Relaxed point defects in Cu2InGaTe4 (I-4)

Each is one defect in a periodic cell, named by the atoms that it adds and removes. Nearby atoms may have rearranged, and its site needn't be the most stable one. Unless it was free, the lattice is the bulk crystal's, which may come from another functional.

One Cu vacancy (Cu11Ga6In6Te24, charge -1), relaxed in HSE06:
47
Lattice="3.0481 -9.1444 -6.1008 3.0481 9.1444 -6.1008 9.1444 -3.0481 6.1008" pbc="T T T"
Cu 6.057 -2.996 -9.208
Te 4.508 -4.458 -7.707
Te 7.693 -1.631 -7.698
Te 4.498 1.626 -7.691
In 6.03 -6.125 -6.063
Cu 3.049 -3.069 -6.104
Cu 9.144 -3.054 -6.108
In 6.089 -0.009 -6.102
Te 4.407 -7.837 -4.626
Te 13.888 -4.375 -4.6
Te 7.707 -4.509 -4.529
Te 4.445 -1.6 -4.506
Te 10.571 -1.61 -4.517
Te 7.717 1.597 -4.509
Te 4.474 4.514 -4.527
Ga 6.081 -9.107 -3.081
Cu 3.108 -6.178 -3.109
Cu 9.141 -6.099 -3.057
Ga 6.09 -3.055 -3.052
Ga 12.216 -3.093 -3.069
Cu 9.157 -0.001 -3.053
Cu 2.989 -0.037 -3.007
Ga 6.086 3.059 -3.035
Te 7.555 -7.524 -1.573
Te 4.634 -4.698 -1.597
Te 10.73 -4.682 -1.575
Te 7.546 -1.418 -1.583
Te 4.617 1.424 -1.578
Te 10.742 1.432 -1.584
Te 7.572 4.681 -1.579
Te 10.866 -10.828 -1.493
Te 1.356 -1.375 -1.5
In 9.177 -9.197 -0.045
Cu 6.099 -6.095 0.003
In 3.039 -3.008 -0.039
In 9.142 -3.043 0.019
Cu 6.08 -0.002 -0.002
Cu 12.193 0.003 -0.003
In 9.198 3.091 0.048
Te 10.784 -7.588 1.577
Te 7.529 -4.661 1.601
Te 4.692 -1.465 1.606
Te 10.767 -1.439 1.595
Te 7.517 1.46 1.561
Ga 9.212 -6.093 3.066
Cu 6.17 -3.004 3.107
Ga 9.098 -0.008 3.071

One Cu vacancy (Cu11Ga6In6Te24, atomic moments summing to 0.8 μB), relaxed in HSE06:
47
Lattice="3.0481 -9.1444 -6.1008 3.0481 9.1444 -6.1008 9.1444 -3.0481 6.1008" pbc="T T T"
Cu 6.065 -2.989 -9.208
Te 4.519 -4.447 -7.71
Te 7.692 -1.632 -7.695
Te 4.506 1.635 -7.691
Cu 3.05 -3.07 -6.103
Cu 9.15 -3.046 -6.109
In 6.091 -0.004 -6.092
Cu 3.055 3.051 -6.103
In 6.033 -6.122 -6.046
Te 4.406 -7.849 -4.638
Te 13.896 -4.372 -4.602
Te 7.717 -4.5 -4.529
Te 4.443 -1.608 -4.509
Te 10.572 -1.616 -4.514
Te 7.725 1.598 -4.507
Te 4.472 4.507 -4.523
Ga 6.083 -9.103 -3.072
Cu 3.131 -6.183 -3.107
Cu 9.146 -6.096 -3.057
Ga 12.226 -3.094 -3.059
Cu 9.165 0.001 -3.05
Ga 6.093 -3.057 -3.037
Cu 2.997 -0.032 -3.009
Ga 6.094 3.058 -3.024
Te 7.564 -7.518 -1.575
Te 4.634 -4.704 -1.595
Te 10.73 -4.688 -1.579
Te 7.555 -1.413 -1.584
Te 4.615 1.419 -1.579
Te 10.741 1.425 -1.579
Te 7.576 4.686 -1.577
Te 10.861 -10.832 -1.497
Te 1.377 -1.373 -1.502
In 9.181 -9.193 -0.027
Cu 6.106 -6.096 0.005
In 3.048 -3.01 -0.017
In 9.145 -3.045 0.032
Cu 6.087 0.001 -0.003
In 9.202 3.096 0.059
Te 10.796 -7.586 1.587
Te 7.529 -4.668 1.6
Te 4.703 -1.456 1.609
Te 10.776 -1.433 1.596
Te 7.517 1.457 1.561
Ga 9.214 -6.094 3.081
Cu 6.177 -3.006 3.108
Ga 9.103 -0.004 3.085

Ga in place of one In atom (Cu32Ga17In15Te64), relaxed in r2SCAN+rVV10:
128
Lattice="12.1925 12.1925 0 -12.1925 12.1925 0 0 12.1925 12.2017" pbc="T T T"
Cu 6.103 6.102 0.002
Cu -12.185 12.198 0.003
Cu -6.091 12.187 0
Cu 6.102 12.206 0.001
In -9.146 15.231 0.004
In -3.05 15.231 -0.001
In 9.143 15.23 0.002
Cu 0.017 18.294 0.001
In -3.045 21.329 0.005
In 3.045 21.328 0.004
Te -1.38 4.637 1.589
Te -4.714 7.549 1.595
Te 1.382 7.549 1.594
Te -1.386 10.748 1.574
Te 4.712 10.749 1.576
Te -7.5 10.755 1.593
Te -4.714 13.645 1.597
Te 1.38 13.644 1.595
Te 7.498 13.64 1.613
Te -10.813 13.651 1.602
Te -7.481 16.847 1.578
Te -1.383 16.845 1.574
Te 4.71 16.843 1.575
Te -4.71 19.742 1.599
Te 1.378 19.757 1.613
Te -1.377 22.938 1.582
Ga -3.042 6.093 3.048
Ga -3.042 12.192 3.049
Ga 3.051 12.191 3.049
Cu 6.094 9.149 3.052
Cu -6.101 9.153 3.05
Cu -0.002 9.151 3.05
Cu -0.001 15.247 3.051
Cu 6.098 15.246 3.051
Cu -6.095 15.251 3.052
Ga -9.142 18.288 3.053
Ga -3.039 18.289 3.054
Ga 3.053 18.291 3.051
Cu 0.011 21.371 3.091
Ga -3.019 24.376 3.079
Ga 3.026 24.389 3.08
Cu -0.012 27.416 3.086
Te -1.596 7.763 4.517
Te -4.492 10.536 4.512
Te 1.603 10.534 4.513
Te -7.688 13.863 4.519
Te -1.594 13.859 4.518
Te 4.501 13.858 4.516
Te -10.59 16.633 4.518
Te -4.492 16.634 4.516
Te 1.605 16.63 4.512
Te 7.714 16.619 4.514
Te -7.69 19.954 4.521
Te -1.592 19.955 4.526
Te 4.492 19.967 4.521
Te -4.495 22.722 4.516
Te 1.527 22.807 4.604
Te -1.521 25.973 4.601
Cu -3.044 9.149 6.099
Cu 3.052 9.148 6.101
In -0.002 12.183 6.101
Cu -3.043 15.246 6.101
Cu 3.054 15.244 6.1
In -6.1 18.279 6.11
In 0.001 18.278 6.104
In 6.096 18.279 6.095
Cu -3.021 21.366 6.111
Cu 3.031 21.36 6.095
In -6.099 24.376 6.1
Ga 0 24.383 6.102
In 6.095 24.378 6.099
Cu -3.017 27.42 6.092
Cu 3.028 27.41 6.107
In -0.004 30.475 6.102
Te -1.584 22.869 7.609
Te 1.584 25.914 7.596
Te -1.667 10.598 7.697
Te -4.433 13.796 7.678
Te 1.663 13.797 7.677
Te -7.776 16.681 7.695
Te -1.665 16.693 7.7
Te 4.431 16.696 7.696
Te -10.532 19.894 7.679
Te -4.424 19.905 7.675
Te 1.666 19.892 7.678
Te 7.759 19.893 7.676
Te -7.763 22.79 7.698
Te 4.435 22.789 7.693
Te -4.435 25.992 7.671
Te -1.669 28.89 7.696
Ga 0.008 21.363 9.124
Cu -3.028 24.382 9.115
Cu 3.023 24.397 9.117
Ga -0.004 27.407 9.125
Cu -3.049 12.2 9.154
Cu 3.047 12.201 9.153
Ga 0.005 15.239 9.154
Cu -3.05 18.299 9.153
Cu 3.048 18.296 9.155
Cu 9.142 18.299 9.155
Ga -12.188 21.34 9.153
Ga -6.092 21.337 9.152
Ga 6.103 21.339 9.153
Ga -6.092 27.433 9.151
Ga 6.096 27.429 9.15
Cu 3.042 30.483 9.152
Te -1.444 13.582 10.617
Te -4.644 16.905 10.618
Te 1.453 16.907 10.622
Te -7.543 19.678 10.614
Te -1.44 19.697 10.598
Te 4.655 19.681 10.615
Te -10.737 23.005 10.622
Te -4.63 23.009 10.603
Te 1.457 23.008 10.615
Te 7.553 23.005 10.624
Te -7.54 25.776 10.617
Te -1.451 25.77 10.61
Te 4.637 25.767 10.599
Te -4.643 29.1 10.62
Te 1.447 29.08 10.604
Te -1.441 31.872 10.616
Cu -6.092 18.292 12.2
Cu -0.005 18.293 12.2
In -3.051 21.329 12.198
In 3.045 21.329 12.2
Cu 0.003 24.389 12.197
In 3.045 27.42 12.198

One In vacancy (Cu12Ga6In5Te24, charge -3), relaxed in r2SCAN+rVV10:
47
Lattice="3.0481 -9.1444 -6.1008 3.0481 9.1444 -6.1008 9.1444 -3.0481 6.1008" pbc="T T T"
Cu 6.207 -2.978 -9.066
Ga 9.074 -0.122 -9.071
Cu 6.01 2.972 -9.075
Te 4.511 -4.414 -7.671
Te 7.551 -1.457 -7.506
Te 4.644 1.477 -7.502
Cu 9.056 -3.004 -6.181
Cu 3.118 3.015 -6.175
In 6.12 -6.113 -6.1
In 12.167 0.024 -6.066
In 6.09 6.057 -6.1
Cu 3.056 9.129 -6.094
Cu 3.103 -2.967 -6.027
Cu 9.085 2.94 -6.048
Te 4.637 -1.44 -4.697
Te 7.546 1.431 -4.703
Te 4.453 -7.702 -4.502
Te 7.735 -4.48 -4.509
Te 13.853 -4.489 -4.473
Te 10.509 -1.616 -4.53
Te 4.428 4.495 -4.491
Cu 9.076 0.083 -3.151
Ga 6.215 2.986 -3.163
Cu 9.155 -6.083 -3.061
Ga 5.951 -2.994 -3.136
Cu 3.121 -0.087 -3.144
Ga 12.197 3.035 -3.053
Cu 9.139 6.089 -3.057
Ga 12.256 -2.901 -2.967
Te 10.739 -10.788 -1.581
Te 7.543 -7.498 -1.614
Te 4.645 -4.738 -1.585
Te 10.766 -4.695 -1.595
Te 1.474 -1.386 -1.609
Te 7.543 -1.411 -1.632
Te 4.657 1.402 -1.631
Te 10.729 1.368 -1.608
Te 7.518 4.717 -1.586
In 9.125 -3.059 -0.015
Cu 6.105 -0.004 -0.043
In 9.173 3.093 -0.019
Te 10.838 -7.541 1.594
Te 7.464 -4.689 1.569
Te 10.819 -1.458 1.566
Te 4.702 -1.448 1.565
Te 7.506 1.45 1.558
Ga 9.179 0.007 3.05

One In vacancy (Cu12Ga6In5Te24, charge -1, atomic moments summing to 1.5 μB), relaxed in r2SCAN+rVV10:
47
Lattice="3.0481 -9.1444 -6.1008 3.0481 9.1444 -6.1008 9.1444 -3.0481 6.1008" pbc="T T T"
Cu 6.18 -2.99 -9.094
Ga 9.079 -0.088 -9.095
Cu 6.033 2.983 -9.087
Te 4.515 -4.417 -7.676
Te 7.561 -1.507 -7.549
Te 4.653 1.519 -7.526
Cu 9.075 -3.009 -6.155
In 6.114 -6.091 -6.081
Cu 9.071 2.946 -6.067
Cu 3.091 3.002 -6.145
In 6.088 6.069 -6.102
Cu 3.116 -2.946 -6.043
Te 4.649 -1.406 -4.696
Te 7.579 1.435 -4.663
Te 4.44 -7.7 -4.51
Te 7.741 -4.467 -4.496
Te 13.86 -4.492 -4.505
Te 10.535 -1.602 -4.538
Te 4.424 4.48 -4.501
Cu 9.161 -6.081 -3.054
Ga 5.982 -2.962 -3.12
Cu 3.126 -0.082 -3.128
Cu 9.09 0.053 -3.13
Ga 6.157 2.964 -3.117
Cu 9.129 6.09 -3.053
Ga 12.266 -2.929 -2.982
Te 10.745 -10.803 -1.592
Te 7.544 -7.491 -1.603
Te 4.649 -4.715 -1.596
Te 10.769 -4.68 -1.592
Te 1.468 -1.395 -1.622
Te 7.544 -1.396 -1.609
Te 10.733 1.344 -1.623
Te 4.624 1.385 -1.6
Te 7.505 4.714 -1.603
In 9.155 -9.114 0.011
In 9.104 -3.074 -0.011
Cu 0.019 -0.014 -0.009
Cu 6.096 -0.002 -0.022
In 9.159 3.073 -0.013
Te 10.873 -7.531 1.588
Te 7.431 -4.702 1.584
Te 10.801 -1.481 1.573
Te 4.693 -1.449 1.576
Te 7.496 1.45 1.564
Ga 9.158 -6.123 3.031
Ga 9.168 0.008 3.048

One In vacancy (Cu12Ga6In5Te24, charge -2, atomic moments summing to 0.7 μB), relaxed in r2SCAN+rVV10:
47
Lattice="3.0481 -9.1444 -6.1008 3.0481 9.1444 -6.1008 9.1444 -3.0481 6.1008" pbc="T T T"
Cu 6.181 -2.99 -9.084
Ga 9.081 -0.086 -9.086
Cu 6.037 2.985 -9.086
Te 4.504 -4.417 -7.672
Te 7.562 -1.509 -7.545
Te 4.661 1.507 -7.526
Cu 3.121 3.019 -6.151
In 6.124 -6.099 -6.099
Cu 9.078 -3.008 -6.148
In 6.095 6.069 -6.099
Cu 3.112 -2.955 -6.02
Cu 9.089 2.953 -6.042
Te 4.649 -1.431 -4.707
Te 7.556 1.444 -4.698
Te 4.451 -7.695 -4.514
Te 7.73 -4.471 -4.499
Te 13.857 -4.49 -4.493
Te 10.526 -1.598 -4.521
Te 4.442 4.488 -4.486
Cu 9.158 -6.078 -3.055
Ga 5.951 -2.977 -3.123
Cu 3.128 -0.085 -3.143
Cu 9.083 0.084 -3.144
Ga 6.217 2.976 -3.129
Ga 12.259 -2.923 -2.972
Te 10.746 -10.791 -1.587
Te 7.541 -7.489 -1.602
Te 4.652 -4.729 -1.576
Te 10.769 -4.689 -1.592
Te 1.482 -1.386 -1.611
Te 7.543 -1.4 -1.628
Te 4.65 1.398 -1.621
Te 10.74 1.357 -1.611
Te 7.526 4.734 -1.585
In 9.139 -9.116 0.023
In 9.121 -3.057 -0.016
Cu 0.014 -0.013 -0.004
Cu 6.104 -0.001 -0.037
In 9.166 3.077 -0.013
Te 10.853 -7.542 1.593
Te 7.469 -4.688 1.579
Te 10.817 -1.463 1.567
Te 4.699 -1.441 1.575
Te 7.497 1.452 1.562
Ga 9.166 -6.109 3.044
Cu 6.095 -3.05 3.037
Ga 9.174 0.009 3.046

One In vacancy (Cu32Ga16In15Te64, atomic moments summing to 0.7 μB), relaxed in r2SCAN+rVV10:
127
Lattice="12.1925 12.1925 0 -12.1925 12.1925 0 0 12.1925 12.2017" pbc="T T T"
Cu -6.096 6.1 0.003
Cu -0.007 6.099 0.012
Cu 6.09 12.206 0
In -9.163 15.199 0.029
In -3.03 15.211 0
In 3.035 15.237 0.002
In 9.132 15.234 0.009
Cu -6.091 18.295 0.015
Cu 0.014 18.297 0.011
In 3.058 21.323 0.02
In -3.034 21.353 0.032
Cu 0.006 24.394 0.027
Te -1.374 4.632 1.596
Te -4.719 7.54 1.612
Te 1.382 7.546 1.612
Te -1.39 10.743 1.579
Te -7.477 10.756 1.579
Te 4.709 10.751 1.584
Te -10.811 13.63 1.644
Te -4.719 13.65 1.607
Te 1.375 13.646 1.602
Te 7.48 13.646 1.602
Te -7.484 16.846 1.586
Te -1.388 16.854 1.59
Te 4.707 16.853 1.59
Te -4.708 19.749 1.612
Te 1.368 19.768 1.623
Te -1.373 22.959 1.62
Cu -0.009 9.147 3.061
Ga -3.052 12.179 3.058
Ga 3.053 12.197 3.065
Cu -6.118 15.237 3.07
Cu 6.099 15.25 3.053
Cu -0.005 15.252 3.06
Ga -9.143 18.276 3.078
Ga -3.03 18.301 3.087
Ga 3.037 18.297 3.069
Ga 9.153 18.264 3.068
Cu 6.079 21.341 3.056
Cu -6.081 21.36 3.07
Cu 0.081 21.424 3.14
Ga 2.969 24.241 3.148
Ga -2.964 24.485 3.139
Cu -0.077 27.376 3.124
Te -1.593 7.75 4.534
Te -4.507 10.529 4.528
Te 1.6 10.531 4.524
Te -7.724 13.837 4.512
Te -1.599 13.857 4.527
Te 4.505 13.865 4.534
Te -10.595 16.604 4.527
Te -4.507 16.636 4.527
Te 1.589 16.638 4.532
Te 7.719 16.589 4.535
Te -7.676 19.956 4.536
Te -1.586 19.999 4.542
Te 4.463 19.994 4.535
Te -4.467 22.755 4.512
Te 1.401 22.942 4.722
Te -1.437 25.899 4.679
In -0.005 12.183 6.111
Cu -3.05 15.25 6.106
Cu 3.05 15.252 6.112
In -6.094 18.283 6.147
In 0.006 18.319 6.122
In 6.086 18.279 6.082
Cu -9.136 21.338 6.111
Cu 9.145 21.334 6.109
Cu 2.95 21.406 6.057
In -6.072 24.378 6.113
In 6.058 24.381 6.099
Cu -2.967 27.374 6.063
In -0.013 30.434 6.121
Cu -2.976 21.453 6.165
Cu 2.977 27.34 6.158
Te -1.44 23.001 7.494
Te 1.507 25.809 7.527
Te -1.669 10.594 7.706
Te -4.439 13.79 7.675
Te 1.66 13.801 7.689
Te -7.803 16.663 7.689
Te -1.668 16.706 7.698
Te 4.427 16.707 7.705
Te -10.532 19.887 7.682
Te -4.39 19.937 7.675
Te 1.646 19.926 7.71
Te 7.756 19.881 7.683
Te -7.757 22.796 7.703
Te 4.396 22.792 7.695
Te -4.404 25.99 7.69
Te -1.658 28.856 7.723
Ga 6.086 21.334 9.145
Ga -0.123 21.429 9.065
Cu -2.96 24.3 9.064
Cu 2.985 24.45 9.099
Ga 0.1 27.326 9.076
Ga -6.084 27.421 9.149
Ga 6.084 27.418 9.146
Ga -0.005 15.245 9.165
Cu -3.053 18.312 9.158
Cu 3.034 18.311 9.161
Ga -6.073 21.342 9.158
Cu -9.147 24.39 9.162
Cu 9.138 24.394 9.16
Cu -3.045 30.473 9.161
Cu 3.04 30.47 9.158
Ga 0.009 33.524 9.167
Te -1.451 13.58 10.629
Te -4.654 16.91 10.613
Te 1.456 16.904 10.636
Te -7.541 19.673 10.609
Te -1.441 19.689 10.616
Te 4.648 19.683 10.63
Te -10.735 23.004 10.637
Te -4.613 23.023 10.602
Te 1.438 23.006 10.601
Te 7.543 23.003 10.624
Te -7.54 25.774 10.621
Te -1.449 25.76 10.594
Te 4.622 25.765 10.605
Te -4.644 29.095 10.636
Te 1.44 29.086 10.62
Te -1.454 31.874 10.629
In -3.058 21.319 12.195
In 3.018 21.342 12.196
Cu -6.079 24.38 12.197
Cu 0.001 24.387 12.194

One In vacancy (Cu12Ga6In5Te24, atomic moments summing to 0.7 μB), relaxed in HSE06:
47
Lattice="3.0481 -9.1444 -6.1008 3.0481 9.1444 -6.1008 9.1444 -3.0481 6.1008" pbc="T T T"
Cu 6.153 -3.002 -9.093
Ga 9.088 -0.067 -9.098
Cu 6.047 2.983 -9.096
Te 4.507 -4.466 -7.673
Te 7.571 -1.538 -7.576
Te 4.655 1.526 -7.533
In 6.109 -6.094 -6.069
Cu 9.091 -3.023 -6.123
Cu 9.057 2.947 -6.065
Cu 3.066 3.005 -6.126
In 6.078 6.076 -6.098
Cu 3.126 -2.946 -6.041
Te 4.692 -1.396 -4.696
Te 7.53 1.436 -4.65
Te 4.462 -7.708 -4.514
Te 7.706 -4.47 -4.487
Te 13.832 -4.494 -4.509
Te 10.578 -1.589 -4.532
Te 4.44 4.471 -4.497
Ga 5.992 -2.96 -3.099
Cu 3.13 -0.077 -3.122
Cu 9.073 0.036 -3.127
Ga 6.131 2.959 -3.075
Cu 9.124 6.087 -3.061
Cu 9.158 -6.085 -3.042
Ga 12.26 -2.947 -2.977
Te 10.733 -10.788 -1.595
Te 7.537 -7.519 -1.583
Te 4.638 -4.684 -1.589
Te 10.764 -4.653 -1.581
Te 1.468 -1.423 -1.622
Te 7.536 -1.42 -1.591
Te 4.61 1.399 -1.583
Te 10.714 1.357 -1.627
Te 7.509 4.692 -1.6
In 9.166 -9.118 -0.004
In 9.096 -3.081 -0.008
Cu 0.013 -0.011 -0.012
Cu 6.088 -0.006 -0.006
In 9.143 3.06 0.013
Te 10.851 -7.54 1.591
Te 7.455 -4.713 1.591
Te 4.651 -1.456 1.585
Te 10.758 -1.49 1.578
Te 7.508 1.441 1.577
Ga 9.161 -6.129 3.035
Ga 9.151 -0.004 3.053

One In vacancy (Cu12Ga6In5Te24, charge -1, atomic moments summing to 1.4 μB), relaxed in HSE06:
47
Lattice="3.0481 -9.1444 -6.1008 3.0481 9.1444 -6.1008 9.1444 -3.0481 6.1008" pbc="T T T"
Cu 6.183 -2.989 -9.093
Ga 9.085 -0.084 -9.098
Cu 6.026 2.984 -9.1
Te 4.521 -4.444 -7.673
Te 7.545 -1.468 -7.552
Te 4.674 1.483 -7.527
Cu 9.074 -2.998 -6.16
Cu 3.091 2.994 -6.15
In 6.115 -6.09 -6.081
Cu 9.066 2.941 -6.068
In 6.089 6.069 -6.106
Cu 3.123 -2.937 -6.045
Te 4.703 -1.393 -4.693
Te 7.539 1.428 -4.654
Te 4.472 -7.704 -4.509
Te 7.718 -4.458 -4.498
Te 13.831 -4.486 -4.496
Te 10.566 -1.597 -4.537
Te 4.451 4.476 -4.508
Cu 9.159 -6.08 -3.056
Ga 5.987 -2.97 -3.112
Cu 3.134 -0.093 -3.133
Cu 9.078 0.047 -3.132
Ga 6.144 2.969 -3.108
Cu 9.13 6.088 -3.06
Ga 12.264 -2.929 -2.983
Te 10.733 -10.772 -1.594
Te 7.547 -7.522 -1.599
Te 4.637 -4.697 -1.596
Te 10.768 -4.652 -1.593
Te 1.472 -1.419 -1.612
Te 7.547 -1.427 -1.605
Te 4.62 1.406 -1.601
Te 10.723 1.368 -1.622
Te 7.511 4.686 -1.6
In 9.152 -9.116 0.004
In 9.111 -3.075 -0.012
Cu 0.012 -0.007 -0.008
Cu 6.096 -0.003 -0.022
In 9.16 3.075 -0.007
Te 10.836 -7.523 1.578
Te 7.464 -4.708 1.581
Te 10.775 -1.48 1.579
Te 4.665 -1.448 1.573
Te 7.523 1.445 1.567
Ga 9.159 -6.121 3.039
Ga 9.168 0.008 3.052

One In vacancy (Cu12Ga6In5Te24, charge -2, atomic moments summing to 0.7 μB), relaxed in HSE06:
47
Lattice="3.0481 -9.1444 -6.1008 3.0481 9.1444 -6.1008 9.1444 -3.0481 6.1008" pbc="T T T"
Cu 6.181 -2.991 -9.088
Ga 9.087 -0.084 -9.085
Cu 6.034 2.988 -9.093
Te 4.51 -4.445 -7.667
Te 7.537 -1.471 -7.55
Te 4.689 1.469 -7.521
Cu 3.122 3.007 -6.153
In 6.128 -6.098 -6.099
Cu 9.067 -2.995 -6.148
In 12.178 0.024 -6.081
In 6.098 6.064 -6.105
Cu 3.112 -2.952 -6.023
Cu 9.091 2.944 -6.031
Te 4.695 -1.433 -4.727
Te 7.51 1.441 -4.702
Te 4.48 -7.703 -4.508
Te 7.7 -4.458 -4.492
Te 13.825 -4.48 -4.483
Te 10.547 -1.597 -4.514
Te 4.473 4.478 -4.488
Cu 3.142 -0.104 -3.153
Cu 9.158 -6.078 -3.061
Ga 5.938 -2.974 -3.12
Cu 9.067 0.092 -3.148
Ga 6.222 2.974 -3.124
Ga 12.258 -2.918 -2.966
Te 10.737 -10.759 -1.586
Te 7.546 -7.515 -1.6
Te 4.653 -4.714 -1.568
Te 10.764 -4.66 -1.595
Te 1.485 -1.41 -1.601
Te 7.544 -1.432 -1.627
Te 4.643 1.424 -1.627
Te 10.735 1.382 -1.602
Te 7.53 4.715 -1.576
In 9.13 -3.048 -0.022
Cu 0.007 -0.008 -0.003
Cu 6.101 -0.001 -0.041
In 9.168 3.081 -0.01
Te 10.814 -7.541 1.582
Te 7.512 -4.684 1.569
Te 10.797 -1.464 1.579
Te 4.672 -1.441 1.574
Te 7.528 1.446 1.561
Cu 6.1 -3.052 3.031
Ga 9.179 0.009 3.048
Ga 9.166 -6.108 3.05

One In vacancy (Cu12Ga6In5Te24, charge -3), relaxed in HSE06:
47
Lattice="3.0481 -9.1444 -6.1008 3.0481 9.1444 -6.1008 9.1444 -3.0481 6.1008" pbc="T T T"
Cu 6.218 -2.97 -9.062
Ga 9.072 -0.136 -9.064
Cu 5.997 2.968 -9.076
Te 4.522 -4.442 -7.67
Te 7.525 -1.408 -7.491
Te 4.668 1.437 -7.486
Cu 9.046 -2.991 -6.191
Cu 3.121 3.004 -6.182
In 6.123 -6.11 -6.095
In 12.154 0.016 -6.067
In 6.09 6.048 -6.098
Cu 3.05 9.131 -6.09
Cu 3.102 -2.962 -6.035
Cu 9.088 2.932 -6.038
Te 4.68 -1.44 -4.719
Te 7.503 1.419 -4.719
Te 4.485 -7.709 -4.495
Te 7.707 -4.462 -4.503
Te 13.819 -4.481 -4.461
Te 10.524 -1.621 -4.527
Te 4.454 4.48 -4.49
Cu 3.133 -0.105 -3.154
Cu 9.064 0.092 -3.157
Ga 6.232 2.983 -3.165
Cu 9.153 -6.083 -3.066
Ga 5.934 -2.992 -3.13
Ga 12.261 -2.881 -2.959
Ga 12.198 3.033 -3.046
Te 10.731 -10.758 -1.579
Te 7.545 -7.53 -1.615
Te 4.64 -4.727 -1.578
Te 10.762 -4.66 -1.606
Te 1.479 -1.413 -1.597
Te 7.551 -1.446 -1.636
Te 4.648 1.434 -1.641
Te 10.722 1.396 -1.598
Te 7.527 4.694 -1.576
Cu 6.107 0 -0.055
In 9.137 -3.053 -0.02
In 9.178 3.099 -0.019
Te 10.8 -7.539 1.581
Te 7.506 -4.683 1.564
Te 10.798 -1.455 1.576
Te 4.679 -1.441 1.555
Te 7.538 1.444 1.556
Cu 6.092 -3.054 3.037
Ga 9.182 0.007 3.054

One In vacancy (Cu12Ga6In5Te24, charge +1), loosely relaxed in HSE06:
47
Lattice="3.0481 -9.1444 -6.1008 3.0481 9.1444 -6.1008 9.1444 -3.0481 6.1008" pbc="T T T"
Cu 6.167 -2.993 -9.084
Ga 9.085 -0.06 -9.094
Cu 6.031 3.001 -9.087
Te 4.523 -4.457 -7.67
Te 7.568 -1.513 -7.56
Te 4.676 1.518 -7.523
In 6.107 -6.088 -6.05
Cu 9.091 -3.018 -6.127
Cu 3.134 -2.931 -6.055
Cu 9.038 2.949 -6.072
Cu 3.072 3.005 -6.128
In 6.081 6.092 -6.095
Te 4.716 -1.366 -4.707
Te 7.548 1.428 -4.636
Te 4.446 -7.701 -4.498
Te 7.722 -4.465 -4.48
Te 13.854 -4.491 -4.518
Te 10.581 -1.587 -4.542
Te 4.438 4.477 -4.502
Ga 6.012 -2.941 -3.099
Cu 3.145 -0.082 -3.126
Cu 9.087 0.03 -3.125
Ga 6.108 2.95 -3.072
Cu 9.111 6.095 -3.052
Cu 9.169 -6.09 -3.038
Ga 12.281 -2.941 -2.988
Te 10.737 -10.786 -1.602
Te 7.54 -7.504 -1.574
Te 4.642 -4.672 -1.596
Te 10.783 -4.64 -1.584
Te 1.466 -1.414 -1.634
Te 7.549 -1.407 -1.591
Te 4.6 1.388 -1.575
Te 10.723 1.352 -1.64
Te 7.5 4.689 -1.609
In 9.173 -9.11 -0.013
In 9.093 -3.086 -0.016
Cu 0.024 0.003 -0.018
Cu 6.093 -0.005 0
In 9.151 3.064 0.016
Te 10.866 -7.521 1.583
Te 7.423 -4.705 1.592
Te 10.77 -1.501 1.572
Te 4.649 -1.443 1.588
Te 7.519 1.443 1.575
Ga 9.155 -6.124 3.02
Ga 9.162 -0.001 3.046

Ga in place of one Te atom (Cu12Ga7In6Te23, charge -3), relaxed in r2SCAN+rVV10:
48
Lattice="3.0481 -9.1444 -6.1008 3.0481 9.1444 -6.1008 9.1444 -3.0481 6.1008" pbc="T T T"
Cu 6.152 -3.035 -9.133
Cu 6.084 3.063 -9.139
Te 4.589 -4.477 -7.678
Te 7.775 -1.641 -7.709
Te 4.489 1.68 -7.622
Cu 3.103 -3.083 -6.135
Cu 9.152 -3.067 -6.105
In 6.146 -0.058 -6.143
In 5.74 -6.444 -5.759
Te 7.735 -4.558 -4.596
Te 7.786 1.594 -4.552
Te 13.905 -4.485 -4.538
Te 4.465 -1.613 -4.514
Te 10.579 -1.606 -4.537
Te 4.506 4.525 -4.544
Ga 3.918 -7.73 -4.424
Ga 5.819 -8.866 -3.39
Ga 6.164 -3.107 -3.105
Ga 12.244 -3.032 -3.052
Cu 9.186 0.007 -3.062
Cu 9.123 -6.076 -3.048
Cu 3.11 0.022 -3.032
Ga 6.106 3.013 -3.047
Te 10.77 -10.829 -1.59
Te 7.541 -7.528 -1.629
Te 4.659 -4.721 -1.615
Te 10.781 -4.712 -1.604
Te 1.484 -1.358 -1.567
Te 7.559 -1.392 -1.612
Te 10.758 1.441 -1.589
Te 7.576 4.694 -1.588
Te 4.631 1.468 -1.548
Cu 6.142 -6.109 -0.051
In 9.169 -9.106 -0.048
In 3.169 -2.985 0.001
In 9.171 -3.04 -0.021
Cu 0.068 0.015 -0.011
Cu 6.057 -0.032 -0.048
Cu 12.17 0.037 0.032
In 9.128 3.038 0.079
Te 7.472 -4.62 1.548
Te 10.815 -7.534 1.593
Te 10.799 -1.442 1.609
Te 7.443 1.401 1.59
Te 4.7 -1.392 1.65
Ga 9.189 -6.036 3.016
Cu 6.102 -3.026 3.047
Ga 9.158 0.046 3.101
